Relaxed structures: Fm-3m NaCl(100) on Cmc21 Rb2Se3(010)

4 cells of NaCl(100) on 1 of Rb2Se3(010), with [01-1] along [100]; the film is strained by +0.4% and −0.5% in the plane and +0.3% along its normal. The learned potential PET-MAD placed the film on the substrate, for up to three pairs of terminations. DFT then relaxed up to 6 Å on each side of the interface, with the rest of the substrate held and the rest of the film rigid, and the same atoms of each slab alone.

The interface (28 Cl, 28 Na, 20 Rb and 30 Se atoms), relaxed in r2SCAN+rVV10:
106
Lattice="7.8077 0 0 0 7.8804 0 0 0 60.48" pbc="T T F"
Rb 3.898 7.725 7.898
Rb 7.802 2.422 7.982
Se 1.888 5.146 8.633
Se 5.915 5.154 8.631
Se 0.001 6.529 9.104
Se 3.9 2.616 9.97
Se 2.006 1.231 10.475
Se 5.792 1.229 10.481
Rb 3.905 6.131 11.265
Rb 7.804 3.982 11.464
Rb 0 0 13.136
Rb 3.904 2.221 13.355
Se 2.034 5.165 14.061
Se 5.774 5.165 14.061
Se 3.904 6.556 14.59
Se 0 2.616 15.407
Se 1.87 1.224 15.936
Se 5.938 1.224 15.936
Rb 0 6.161 16.642
Rb 3.904 3.94 16.861
Rb 3.904 0 18.545
Rb 0 2.221 18.764
Se 1.87 5.165 19.47
Se 5.938 5.165 19.47
Se 0 6.556 19.999
Se 3.904 2.616 20.816
Se 2.034 1.224 21.345
Se 5.774 1.224 21.345
Rb 3.904 6.161 22.05
Rb 0 3.94 22.27
Rb 0 0 23.954
Rb 3.904 2.221 24.173
Se 2.034 5.165 24.879
Se 5.774 5.165 24.879
Se 3.904 6.556 25.408
Se 0 2.616 26.225
Se 1.87 1.224 26.754
Se 5.938 1.224 26.754
Rb 0 6.161 27.459
Rb 3.904 3.94 27.679
Rb 3.904 0.063 29.417
Rb 0 2.143 29.608
Se 1.874 5.18 30.227
Se 5.937 5.179 30.228
Se 0.002 6.566 30.783
Se 3.908 2.513 31.813
Se 2.015 1.167 32.358
Se 5.801 1.166 32.361
Rb 0.004 3.914 32.835
Rb 3.906 6.148 32.794
Na 1.978 1.164 35.47
Na 5.835 1.164 35.472
Cl 0.003 6.952 35.628
Cl 3.906 3.238 35.732
Cl 0.003 3.144 35.885
Cl 3.906 7.031 35.862
Na 1.952 5.096 36.092
Na 5.861 5.096 36.091
Cl 1.954 1.152 38.548
Cl 5.858 1.152 38.548
Na 3.906 3.09 38.584
Na 0.003 7.106 38.568
Na 0.002 3.083 38.661
Cl 1.949 5.1 38.709
Cl 5.863 5.1 38.709
Na 3.906 7.105 38.653
Na 1.954 1.156 41.422
Na 5.858 1.156 41.422
Cl 0.003 3.126 41.422
Cl 3.906 3.126 41.422
Na 1.954 5.096 41.422
Na 5.858 5.096 41.422
Cl 0.003 7.066 41.422
Cl 3.906 7.066 41.422
Cl 1.954 1.156 44.205
Cl 5.858 1.156 44.205
Na 0.003 3.126 44.205
Na 3.906 3.126 44.205
Cl 1.954 5.096 44.205
Cl 5.858 5.096 44.205
Na 0.003 7.066 44.205
Na 3.906 7.066 44.205
Na 1.954 1.156 46.988
Na 5.858 1.156 46.988
Cl 0.003 3.126 46.988
Cl 3.906 3.126 46.988
Na 1.954 5.096 46.988
Na 5.858 5.096 46.988
Cl 0.003 7.066 46.988
Cl 3.906 7.066 46.988
Cl 1.957 1.155 49.758
Cl 5.861 1.155 49.758
Na 0.014 3.131 49.789
Na 3.917 3.131 49.789
Cl 1.957 5.095 49.758
Cl 5.861 5.095 49.758
Na 0.014 7.071 49.789
Na 3.917 7.071 49.789
Na 1.958 1.155 52.499
Na 5.862 1.155 52.499
Na 1.958 5.095 52.499
Na 5.862 5.095 52.499
Cl 0.005 3.123 52.606
Cl 3.909 3.123 52.606
Cl 0.005 7.064 52.606
Cl 3.909 7.064 52.606

The strained slab of Fm-3m NaCl(100) alone (28 Cl and 28 Na atoms), relaxed in r2SCAN+rVV10:
56
Lattice="7.8077 0 0 0 7.8804 0 0 0 30.24" pbc="T T F"
Cl 0.005 3.12 6.728
Cl 3.909 3.116 6.727
Cl 0.005 7.058 6.721
Cl 3.909 7.056 6.727
Na 1.958 1.149 6.831
Na 5.861 1.149 6.831
Na 1.957 5.087 6.836
Na 5.86 5.089 6.838
Na 0.005 3.118 9.531
Na 3.909 3.119 9.526
Na 0.005 7.062 9.525
Na 3.909 7.062 9.53
Cl 1.956 1.15 9.563
Cl 5.86 1.151 9.565
Cl 1.957 5.09 9.565
Cl 5.86 5.09 9.565
Na 1.955 1.153 12.335
Na 5.859 1.153 12.335
Cl 0.003 3.123 12.335
Cl 3.907 3.123 12.335
Na 1.955 5.093 12.335
Na 5.859 5.093 12.335
Cl 0.003 7.063 12.335
Cl 3.907 7.063 12.335
Cl 1.955 1.153 15.118
Cl 5.859 1.153 15.118
Na 0.003 3.123 15.118
Na 3.907 3.123 15.118
Cl 1.955 5.093 15.118
Cl 5.859 5.093 15.118
Na 0.003 7.063 15.118
Na 3.907 7.063 15.118
Na 1.955 1.153 17.902
Na 5.859 1.153 17.902
Cl 0.003 3.123 17.902
Cl 3.907 3.123 17.902
Na 1.955 5.093 17.902
Na 5.859 5.093 17.902
Cl 0.003 7.063 17.902
Cl 3.907 7.063 17.902
Cl 1.958 1.152 20.672
Cl 5.862 1.152 20.672
Na 0.014 3.128 20.703
Na 3.918 3.128 20.703
Cl 1.958 5.092 20.672
Cl 5.862 5.092 20.672
Na 0.014 7.068 20.703
Na 3.918 7.068 20.703
Na 1.959 1.152 23.413
Na 5.862 1.152 23.413
Na 1.959 5.092 23.413
Na 5.862 5.092 23.413
Cl 0.006 3.12 23.519
Cl 3.91 3.12 23.519
Cl 0.006 7.061 23.519
Cl 3.91 7.061 23.519
